Relaxed structures from a DFT study of gaseous H3PO4; name: phosphoric acid

They can include metastable forms and fragments. An ion may have rearranged or come apart. Learned potentials proposed many of the starting structures.

The neutral form of the molecule with SMILES OP(O)(O)=O (3 H, 4 O and 1 P atoms, singlet), relaxed in ωB97X-D3(BJ):
8
pbc="F F F"
O -0.314 1.329 -0.691
P 0.008 0.016 0.141
O -1.102 -0.994 -0.376
O 1.319 -0.526 -0.572
O 0.094 0.184 1.591
H 0.07 2.112 -0.281
H -1.881 -0.987 0.192
H 1.806 -1.133 -0.004

The cation of the molecule with SMILES OP(O)(O)=O (3 H, 4 O and 1 P atoms, charge +1, doublet), relaxed in ωB97X-D3(BJ):
8
pbc="F F F"
O -0.461 1.248 -0.619
P -0.025 0.034 0.214
O -1.156 -0.999 0.147
O 1.356 -0.435 -0.291
O 0.24 0.308 1.743
H 0.115 2.021 -0.729
H -1.846 -0.944 -0.533
H 1.777 -1.233 0.069

The anion of the molecule with SMILES OP(O)(O)=O (3 H, 4 O and 1 P atoms, charge -1, doublet), relaxed in ωB97X-D3(BJ):
8
pbc="F F F"
O -1.335 -0.52 0.32
P 0.161 -0.06 0.63
O 1.087 -0.928 -0.336
O 0.269 1.44 0.097
O 0.52 -0.194 2.037
H -1.563 -0.426 -0.626
H 0.836 -0.828 -1.277
H 0.025 1.516 -0.847

The neutral form of the molecule with SMILES [O]P(=O)(O)O (2 H, 4 O and 1 P atoms, doublet), relaxed in ωB97X-D3(BJ):
7
pbc="F F F"
O 0.199 1.588 -0.358
P 0.011 0.162 0.103
O -0.07 0.358 1.599
O 1.132 -0.838 -0.37
O -1.226 -0.579 -0.532
H 2.013 -0.569 -0.083
H -2.059 -0.123 -0.36

The cation of the molecule with SMILES [O]P(=O)(O)O (2 H, 4 O and 1 P atoms, charge +1, singlet), relaxed in ωB97X-D3(BJ):
7
pbc="F F F"
O -0.06 1.594 0.085
P -0.013 0.039 0.023
O -0.687 0.707 1.257
O 1.295 -0.725 0.144
O -0.818 -0.743 -1
H 1.994 -0.42 0.749
H -1.711 -0.453 -1.257

The anion of the molecule with SMILES [O]P(=O)(O)O (2 H, 4 O and 1 P atoms, charge -1, singlet), relaxed in ωB97X-D3(BJ):
7
pbc="F F F"
O 0.584 1.552 -0.482
P 0.015 0.369 0.217
O -0.506 0.362 1.611
O 1.148 -0.828 0.107
O -1.192 -0.237 -0.735
H 1.754 -0.547 -0.585
H -1.803 -0.67 -0.133
